Relaxed surfaces of Rh12InSe13Sb10 (P3)

Miller indices refer to the conventional cell with roughly a = 8.8 Å, c = 10.8 Å. A slab's termination, or an adsorbate's site, needn't be the most stable one. Unless it was free, the lattice is the bulk crystal's, which may come from another functional.

A (10-11) slab (2 In, 24 Rh, 20 Sb and 26 Se atoms), relaxed in RPBE with the first 48 atoms held:
72
Lattice="8.8789 0 0 4.4395 13.3708 0 0 0 25.3537" pbc="T T F"
Sb 5.343 6.771 5.932
Sb 9.779 11.229 5.95
Sb 0.909 2.321 5.982
Se 6.553 3.45 5.975
Se 10.986 7.895 5.979
Se 6.559 12.364 5.985
Rh 8.861 0.025 6.788
Rh 4.414 4.481 6.775
Rh 8.853 8.932 6.778
Rh 4.299 0.013 6.919
Rh 4.286 8.91 6.931
Rh 8.713 4.475 6.986
Se 3.223 2.295 7.402
Sb 2.16 5.661 7.448
Se 7.641 6.752 7.375
Sb 6.6 10.123 7.45
Se 12.099 11.2 7.359
Sb 6.611 1.219 7.474
Sb 1.102 0.068 9.082
Se 8.879 3.474 9.128
Sb 5.537 4.487 9.069
Se 4.439 7.851 9.072
Sb 9.968 8.973 9.074
Se 8.879 12.308 9.071
Rh 2.143 2.4 9.799
Rh 6.69 6.751 9.836
Rh 11.1 11.224 9.819
Rh 6.797 2.339 9.885
Rh 11.104 6.715 9.887
Rh 6.699 11.183 9.878
Se 7.785 0.065 10.618
In 4.439 1.173 10.643
Se 3.357 4.493 10.622
Se 8.879 5.598 10.621
Se 7.8 8.966 10.624
Sb 4.439 10.082 10.64
Sb 1.124 2.279 12.211
Se 6.649 3.37 12.219
Sb 5.558 6.75 12.238
Se 11.093 7.835 12.234
Sb 9.992 11.223 12.234
Se 6.672 12.301 12.232
Rh 8.879 0.023 12.968
Rh 4.439 4.472 12.962
Rh 8.843 4.535 12.989
Rh 8.879 8.946 12.974
Rh 4.398 8.973 13.021
Rh 4.379 0.052 13.14
Sb 6.661 1.157 13.725
Se 3.317 2.268 13.704
Sb 2.226 5.643 13.748
Se 7.763 6.741 13.747
Se 12.205 11.194 13.742
Sb 6.689 10.116 13.776
Sb 1.088 0.131 15.396
Se 8.868 3.493 15.399
Sb 5.493 4.597 15.376
Se 4.388 7.848 15.425
Sb 9.921 9.07 15.428
Se 8.863 12.511 15.595
Rh 2.329 2.435 15.923
Rh 6.692 6.868 15.905
Rh 11.025 11.465 15.878
Rh 6.633 2.312 16.025
Rh 11.084 6.746 16.05
Rh 6.795 11.289 16.099
In 4.417 10.298 16.556
Se 7.686 0.17 16.83
Se 4.423 1.47 16.769
Se 3.272 4.649 16.88
Sb 8.812 5.805 16.902
Se 7.657 9.089 16.883

A (10-11) slab with H added as an adsorbate (1 H, 2 In, 24 Rh, 20 Sb and 26 Se atoms), relaxed in RPBE with the first 48 atoms held:
73
Lattice="8.8789 0 0 4.4395 13.3708 0 0 0 25.3537" pbc="T T F"
Sb 5.343 6.771 5.932
Sb 9.779 11.229 5.95
Sb 0.909 2.321 5.982
Se 6.553 3.45 5.975
Se 10.986 7.895 5.979
Se 6.559 12.364 5.985
Rh 8.861 0.025 6.788
Rh 4.414 4.481 6.775
Rh 8.853 8.932 6.778
Rh 4.299 0.013 6.919
Rh 4.286 8.91 6.931
Rh 8.713 4.475 6.986
Se 3.223 2.295 7.402
Sb 2.16 5.661 7.448
Se 7.641 6.752 7.375
Sb 6.6 10.123 7.45
Se 12.099 11.2 7.359
Sb 6.611 1.219 7.474
Sb 1.102 0.068 9.082
Se 8.879 3.474 9.128
Sb 5.537 4.487 9.069
Se 4.439 7.851 9.072
Sb 9.968 8.973 9.074
Se 8.879 12.308 9.071
Rh 2.143 2.4 9.799
Rh 6.69 6.751 9.836
Rh 11.1 11.224 9.819
Rh 6.797 2.339 9.885
Rh 11.104 6.715 9.887
Rh 6.699 11.183 9.878
Se 7.785 0.065 10.618
In 4.439 1.173 10.643
Se 3.357 4.493 10.622
Se 8.879 5.598 10.621
Se 7.8 8.966 10.624
Sb 4.439 10.082 10.64
Sb 1.124 2.279 12.211
Se 6.649 3.37 12.219
Sb 5.558 6.75 12.238
Se 11.093 7.835 12.234
Sb 9.992 11.223 12.234
Se 6.672 12.301 12.232
Rh 8.879 0.023 12.968
Rh 4.439 4.472 12.962
Rh 8.843 4.535 12.989
Rh 8.879 8.946 12.974
Rh 4.398 8.973 13.021
Rh 4.379 0.052 13.14
Sb 6.667 1.16 13.721
Se 3.318 2.27 13.701
Se 12.177 11.232 13.75
Sb 2.227 5.643 13.752
Se 7.762 6.739 13.75
Sb 6.68 10.102 13.763
Sb 1.067 0.107 15.397
Se 8.869 3.476 15.395
Sb 5.493 4.574 15.379
Se 4.379 7.852 15.438
Sb 9.922 9.049 15.49
Se 8.88 12.482 15.496
Rh 2.335 2.41 15.918
Rh 6.678 6.847 15.9
Rh 6.633 2.284 16.021
Rh 11.08 6.717 16.061
Rh 6.808 11.267 16.07
Rh 10.986 11.408 16.108
In 4.41 10.284 16.635
Se 4.426 1.422 16.747
Se 7.706 0.177 16.888
Se 3.273 4.619 16.88
Sb 8.801 5.785 16.903
Se 7.621 9.053 16.87
H 10.441 11.223 17.575

A (10-11) slab with H added as an adsorbate (1 H, 2 In, 24 Rh, 20 Sb and 26 Se atoms), relaxed in RPBE with the first 48 atoms held:
73
Lattice="8.8789 0 0 4.4395 13.3708 0 0 0 25.3537" pbc="T T F"
Sb 8.805 5.818 5.937
Se 7.683 0.183 6.001
Se 3.272 4.663 5.955
Se 7.651 9.102 5.956
Se 4.414 1.476 6.063
In 4.405 10.309 6.274
Rh 6.784 11.303 6.743
Rh 6.627 2.331 6.799
Rh 11.081 6.764 6.779
Rh 2.318 2.449 6.899
Rh 6.683 6.88 6.932
Rh 11.009 11.477 6.944
Se 8.853 12.525 7.257
Se 8.864 3.508 7.443
Se 4.384 7.862 7.42
Sb 9.909 9.08 7.418
Sb 1.079 0.142 7.451
Sb 5.487 4.61 7.469
Sb 6.657 1.185 9.087
Se 3.312 2.292 9.1
Sb 2.232 5.665 9.073
Se 7.743 6.76 9.092
Sb 6.664 10.126 9.058
Se 12.179 11.212 9.072
Rh 4.379 0.052 9.714
Rh 4.398 8.973 9.833
Rh 8.879 0.023 9.886
Rh 4.439 4.472 9.891
Rh 8.843 4.535 9.865
Rh 8.879 8.946 9.879
Sb 1.124 2.279 10.643
Se 6.649 3.37 10.635
Sb 5.558 6.75 10.616
Se 11.093 7.835 10.62
Sb 9.992 11.223 10.619
Se 6.672 12.301 10.622
Se 7.785 0.065 12.236
In 4.439 1.173 12.211
Se 3.357 4.493 12.232
Se 8.879 5.598 12.233
Se 7.8 8.966 12.23
Sb 4.439 10.082 12.214
Rh 6.797 2.339 12.969
Rh 11.104 6.715 12.967
Rh 6.69 6.751 13.018
Rh 6.699 11.183 12.976
Rh 11.1 11.224 13.035
Rh 2.143 2.4 13.054
Sb 1.132 0.066 13.745
Se 4.418 7.828 13.698
Se 8.892 3.468 13.768
Sb 5.558 4.494 13.774
Sb 9.992 8.969 13.766
Se 8.898 12.289 13.758
Sb 6.648 1.211 15.37
Se 3.246 2.302 15.445
Sb 2.204 5.678 15.418
Se 12.133 11.186 15.425
Se 7.675 6.756 15.489
Sb 6.633 10.109 15.452
Rh 4.333 0.017 15.908
Rh 8.75 4.482 15.893
Rh 0.021 0.008 16.043
Rh 4.455 4.476 16.076
Rh 4.349 8.934 16.054
Rh 8.918 8.933 16.075
Sb 0.935 2.306 16.866
Se 6.589 3.438 16.877
Se 11.037 7.883 16.907
Sb 9.834 11.236 16.871
Se 6.617 12.382 16.85
Sb 5.416 6.757 16.951
H 4.512 9.592 17.479
